Relaxed structures: C2/m Al2O3(100) on P42/nmc ZrO2(001)

4 cells of Al2O3(100) on 5 of ZrO2(001), with [02-1] along [120]; the film is strained by +1.4% and −2.1% in the plane and +0.3% along its normal. The learned potential PET-MAD placed the film on the substrate, for up to three pairs of terminations. DFT then relaxed up to 6 Å on each side of the interface, with the rest of the substrate held and the rest of the film rigid, and the same atoms of each slab alone.

The interface (64 Al, 166 O and 35 Zr atoms), relaxed in r2SCAN+rVV10:
265
Lattice="3.5958 7.1917 0 -7.1917 3.5958 0 0 0 56" pbc="T T F"
O -5.412 3.603 7.605
O -1.817 3.603 7.605
O 1.779 3.603 7.605
O -1.817 7.199 7.605
O 1.779 7.199 7.605
Zr -1.815 1.804 8.552
Zr -5.41 5.4 8.552
Zr -1.815 5.4 8.552
Zr 1.781 5.4 8.552
Zr -1.815 8.995 8.552
O -3.612 1.808 9.49
O -0.016 1.808 9.49
O -3.612 5.404 9.49
O -0.016 5.404 9.49
O -3.612 9 9.49
O -5.41 3.605 10.222
O -1.815 3.605 10.222
O 1.781 3.605 10.222
O -1.815 7.201 10.222
O 1.781 7.201 10.222
Zr -3.615 3.597 11.192
Zr -0.019 3.597 11.192
Zr -3.615 7.193 11.192
Zr -0.019 7.193 11.192
Zr 3.577 7.193 11.192
O -0.006 1.799 12.197
O -3.602 5.395 12.197
O -0.006 5.395 12.197
O -3.602 8.991 12.197
O -0.006 8.991 12.197
O -5.395 3.596 12.802
O -1.799 3.596 12.802
O 1.796 3.596 12.802
O -1.8 7.192 12.802
O 1.796 7.192 12.802
Zr -1.798 1.798 13.811
Zr -5.394 5.394 13.811
Zr -1.798 5.394 13.811
Zr 1.798 5.394 13.811
Zr -1.798 8.99 13.811
O -3.596 1.798 14.852
O 0 1.798 14.852
O -3.596 5.394 14.852
O 0 5.394 14.852
O -3.596 8.99 14.852
O -5.394 3.596 15.371
O -1.798 3.596 15.371
O 1.798 3.596 15.371
O -1.798 7.192 15.371
O 1.798 7.192 15.371
Zr 0 0 16.412
Zr -3.596 3.596 16.412
Zr 0 3.596 16.412
Zr -3.596 7.192 16.412
Zr 0 7.192 16.412
O -3.596 1.798 17.453
O 0 1.798 17.453
O -3.596 5.394 17.453
O 0 5.394 17.453
O -3.596 8.99 17.453
O -5.394 3.596 17.972
O -1.798 3.596 17.972
O 1.798 3.596 17.972
O -1.798 7.192 17.972
O 1.798 7.192 17.972
Zr -1.798 1.798 19.013
Zr -5.394 5.394 19.013
Zr -1.798 5.394 19.013
Zr 1.798 5.394 19.013
Zr -1.798 8.99 19.013
O -0.001 1.808 20.019
O -0.009 5.384 20
O -3.589 9.017 20.009
O -3.603 1.815 20.055
O -3.593 5.399 20.057
O -5.395 3.62 20.64
O -1.813 3.601 20.63
O -5.389 7.189 20.609
O 1.779 7.223 20.604
O -1.807 7.207 20.656
Zr -0.016 0.013 21.617
Zr -3.595 3.627 21.637
Zr 0.007 3.627 21.612
Zr -3.61 7.193 21.645
Zr 0.009 7.251 21.637
O 0.099 5.437 22.512
O -3.822 8.996 22.524
O -0.072 1.82 22.588
O -3.67 1.848 22.68
O -3.663 5.4 22.684
O 1.69 3.573 23.336
O -1.815 3.685 23.326
O 1.725 7.266 23.324
O -5.553 3.567 23.351
O -1.891 7.223 23.405
Zr 1.71 5.422 24.16
Zr -1.823 1.865 24.256
Zr -5.557 5.387 24.28
Zr -1.996 5.416 24.361
Zr -1.787 9.027 24.37
O -0.145 5.535 25.034
O -3.633 8.906 25.057
O -0.102 1.81 25.18
O -3.525 2.042 25.332
O -3.839 5.252 25.343
O -4.957 3.263 27.201
O -2.438 4.041 27.228
O -1.652 1.288 27.305
Al -3.307 2.255 27.341
Al -4.087 5.049 27.345
O -5.743 6.018 27.269
O -3.379 6.825 27.406
O -0.427 7.669 27.369
O 0.562 5.033 27.46
O 2.834 5.872 27.488
Al 1.207 6.776 27.693
Al -5.012 7.722 27.693
Al -0.096 1.857 28.079
Al -0.989 4.535 28.179
Al -2.796 9.968 28.181
Al -1.895 7.252 28.257
O -0.535 3.169 29.168
O -6.814 4.153 29.17
O -1.435 5.873 29.222
O -2.315 8.642 29.224
O -3.286 2.294 29.27
O -4.164 4.994 29.27
O 1.201 6.795 29.475
O -5.071 7.685 29.475
Al -3.698 3.652 30.277
Al -4.575 6.297 30.371
Al 0.783 8.207 30.374
Al 1.703 5.457 30.459
Al -0.624 3.175 31.054
Al -6.908 4.097 31.056
O -2.223 4.133 31.12
Al -1.526 5.863 31.081
O -3.096 6.838 31.15
Al -2.412 8.583 31.083
O -1.31 1.468 31.154
O -5.157 3.177 31.235
O -3.982 9.564 31.174
O 1.122 2.247 31.254
O 0.197 4.945 31.271
O -0.688 7.672 31.258
O -0.465 3.237 33.018
O -6.758 4.136 33.018
O -1.364 5.934 33.018
O -2.263 8.63 33.018
O -3.422 2.244 33.138
O 1.972 4.042 33.138
O -4.321 4.941 33.138
O 1.073 6.738 33.138
Al -5.014 3.212 33.193
Al 0.38 5.01 33.193
Al -5.913 5.909 33.193
Al -0.519 7.707 33.193
Al -1.931 2.737 33.935
Al -2.83 5.434 33.935
Al 2.563 7.231 33.935
Al -3.729 8.13 33.935
O -1.432 1.405 34.943
O -2.331 4.102 34.943
O -3.23 6.799 34.943
O -4.129 9.496 34.943
O -5.128 3.182 35.051
O 0.266 4.98 35.051
O -6.027 5.879 35.051
O -0.633 7.677 35.051
Al 0.763 3.648 36.06
Al -5.529 4.548 36.06
Al -0.136 6.345 36.06
Al -1.035 9.042 36.06
Al -1.547 1.373 36.801
Al -2.446 4.07 36.801
Al -3.345 6.767 36.801
Al -4.244 9.464 36.801
O -3.138 2.342 36.854
O -4.037 5.039 36.854
O 1.357 6.837 36.854
O -4.936 7.736 36.854
O 0.197 0.452 36.976
O -0.702 3.149 36.976
O -1.601 5.846 36.976
O -2.5 8.543 36.976
O -1.386 1.431 38.735
O -2.285 4.128 38.735
O -3.184 6.825 38.735
O -4.083 9.522 38.735
O 1.051 2.236 38.855
O -5.242 3.135 38.855
Al -0.541 3.204 38.91
Al -6.834 4.104 38.91
O 0.152 4.933 38.855
Al -1.44 5.901 38.91
O -0.747 7.63 38.855
Al -2.339 8.598 38.91
Al -3.751 3.628 39.651
Al 1.643 5.426 39.651
Al -4.65 6.325 39.651
Al 0.744 8.123 39.651
O -3.252 2.297 40.66
O -4.151 4.994 40.66
O 1.243 6.792 40.66
O -5.05 7.691 40.66
O -0.655 3.175 40.768
O -6.948 4.074 40.768
O -1.554 5.872 40.768
O -2.453 8.569 40.768
Al -0.158 1.843 41.776
Al -1.056 4.54 41.776
Al -1.955 7.237 41.776
Al -2.854 9.934 41.776
Al -3.367 2.265 42.518
Al 2.026 4.063 42.518
Al -4.266 4.962 42.518
Al 1.127 6.76 42.518
O -4.958 3.234 42.571
O 0.436 5.032 42.571
O -5.857 5.931 42.571
O -0.463 7.729 42.571
O -1.623 1.344 42.693
O -2.522 4.041 42.693
O 2.872 5.839 42.693
O -3.421 6.738 42.693
O -3.209 2.317 44.446
O -4.108 5.014 44.446
O 1.285 6.812 44.446
O -5.007 7.711 44.446
O 0.105 0.424 44.543
O -0.794 3.121 44.543
O -1.693 5.818 44.543
O -2.592 8.515 44.543
Al -1.476 1.396 44.649
Al -2.375 4.093 44.649
Al -3.274 6.79 44.649
Al -4.173 9.486 44.649
Al 0.699 3.619 45.31
Al -5.594 4.518 45.31
Al -0.2 6.316 45.31
Al -1.099 9.012 45.31
O -5.109 3.181 46.305
O 0.285 4.979 46.305
O -6.008 5.878 46.305
O -0.614 7.676 46.305
O -1.563 1.366 46.529
O -2.462 4.062 46.529
O -3.36 6.759 46.529
O -4.259 9.456 46.529
Al -1.998 2.719 47.567
Al -2.897 5.416 47.567
Al 2.497 7.214 47.567
Al -3.796 8.113 47.567
Al -5.135 3.172 48.122
Al 0.259 4.97 48.122
Al -6.034 5.869 48.122
Al -0.64 7.667 48.122
O -3.517 2.213 48.388
O -0.467 3.229 48.364
O 1.877 4.011 48.388
O -6.76 4.128 48.364
O -4.416 4.91 48.388
O -1.366 5.926 48.364
O 0.978 6.708 48.388
O -2.265 8.623 48.364

The strained slab of C2/m Al2O3(100) alone (64 Al and 96 O atoms), relaxed in r2SCAN+rVV10:
160
Lattice="3.5958 7.1917 0 -7.1917 3.5958 0 0 0 34.56" pbc="T T F"
O -4.883 3.283 6.747
O 0.511 5.081 6.748
O -5.782 5.98 6.748
O -0.388 7.778 6.748
O -1.636 1.369 6.773
O -2.535 4.066 6.773
O 2.859 5.864 6.773
O -3.434 6.762 6.773
Al -3.263 2.325 7.01
Al -4.162 5.021 7.01
Al 1.232 6.819 7.01
Al -5.061 7.718 7.01
Al -0.107 1.878 7.567
Al -1.006 4.575 7.567
Al -1.905 7.272 7.567
Al -2.804 9.969 7.567
O -0.541 3.232 8.604
O -6.834 4.131 8.604
O -1.44 5.929 8.604
O -2.339 8.626 8.604
O -3.289 2.316 8.827
O -4.187 5.013 8.827
O 1.206 6.811 8.827
O -5.087 7.71 8.827
Al -3.701 3.677 9.822
Al 1.692 5.475 9.822
Al -4.6 6.374 9.822
Al 0.794 8.172 9.822
Al -0.627 3.203 10.485
Al -6.92 4.102 10.485
Al -1.526 5.901 10.485
Al -2.425 8.597 10.485
O -1.308 1.478 10.581
O -2.207 4.175 10.581
O -3.106 6.872 10.581
O -4.005 9.569 10.581
O 1.104 2.281 10.682
O -5.189 3.18 10.682
O 0.205 4.978 10.682
O -0.694 7.675 10.682
O -0.477 3.256 12.443
O -6.77 4.155 12.443
O -1.376 5.953 12.443
O -2.275 8.65 12.443
O -3.434 2.263 12.563
Al -5.026 3.231 12.618
O 1.96 4.061 12.563
O -4.333 4.96 12.563
Al 0.368 5.029 12.618
Al -5.925 5.928 12.618
O 1.061 6.758 12.563
Al -0.531 7.726 12.618
Al -1.943 2.756 13.36
Al -2.842 5.453 13.36
Al 2.552 7.251 13.36
Al -3.741 8.15 13.36
O -1.444 1.424 14.368
O -2.343 4.121 14.368
O -3.242 6.818 14.368
O -4.141 9.515 14.368
O -5.14 3.201 14.476
O 0.254 4.999 14.476
O -6.039 5.898 14.476
O -0.645 7.696 14.476
Al 0.751 3.668 15.484
Al -5.541 4.567 15.484
Al -0.147 6.365 15.484
Al -1.047 9.062 15.484
Al -1.559 1.393 16.226
Al -2.458 4.09 16.226
Al 2.935 5.887 16.226
Al -3.357 6.786 16.226
O -3.15 2.361 16.279
O -4.049 5.058 16.279
O 1.345 6.856 16.279
O -4.948 7.755 16.279
O 0.185 0.472 16.401
O -0.714 3.169 16.401
O -1.613 5.865 16.401
O -2.512 8.562 16.401
O -1.398 1.451 18.16
O -2.297 4.148 18.16
O -3.196 6.845 18.16
O -4.095 9.541 18.16
O 1.039 2.256 18.28
O -5.253 3.155 18.28
Al -0.553 3.224 18.335
Al -6.846 4.123 18.335
O 0.14 4.952 18.28
Al -1.452 5.921 18.335
O -0.759 7.649 18.28
Al -2.351 8.617 18.335
Al -3.763 3.648 19.076
Al 1.631 5.446 19.076
Al -4.662 6.345 19.076
Al 0.732 8.142 19.076
O -3.264 2.316 20.085
O -4.163 5.013 20.085
O 1.231 6.811 20.085
O -5.062 7.71 20.085
O 0.232 0.497 20.193
O -0.667 3.194 20.193
O -1.566 5.891 20.193
O -2.465 8.588 20.193
Al -0.169 1.863 21.201
Al -1.068 4.559 21.201
Al -1.967 7.256 21.201
Al -2.866 9.953 21.201
Al -3.379 2.284 21.943
Al 2.014 4.082 21.943
Al -4.278 4.981 21.943
Al 1.116 6.779 21.943
O -4.97 3.253 21.996
O 0.424 5.051 21.996
O -5.869 5.95 21.996
O -0.475 7.748 21.996
O -1.635 1.363 22.118
O -2.534 4.06 22.118
O 2.86 5.858 22.118
O -3.433 6.757 22.118
O -3.221 2.337 23.87
O -4.12 5.034 23.87
O 1.273 6.831 23.87
O -5.019 7.73 23.87
O 0.093 0.444 23.968
O -0.806 3.141 23.968
O -1.705 5.837 23.968
O -2.604 8.534 23.968
Al -1.488 1.415 24.074
Al -2.387 4.112 24.074
Al -3.286 6.809 24.074
Al -4.185 9.506 24.074
Al 0.687 3.638 24.735
Al -5.606 4.537 24.735
Al -0.212 6.335 24.735
Al -1.111 9.032 24.735
O -5.121 3.2 25.729
O 0.273 4.998 25.729
O -6.02 5.897 25.729
O -0.626 7.695 25.729
O -1.574 1.385 25.954
O -2.473 4.082 25.954
O 2.92 5.88 25.954
O -3.372 6.779 25.954
Al -2.01 2.738 26.992
Al -2.909 5.435 26.992
Al 2.485 7.233 26.992
Al -3.808 8.132 26.992
Al 1.146 2.292 27.547
Al -5.147 3.191 27.547
Al 0.247 4.989 27.547
Al -0.652 7.686 27.547
O -3.529 2.232 27.813
O -0.479 3.248 27.789
O 1.865 4.03 27.813
O -6.772 4.147 27.789
O -4.428 4.929 27.813
O -1.378 5.945 27.789
O 0.966 6.727 27.813
O -2.277 8.642 27.789
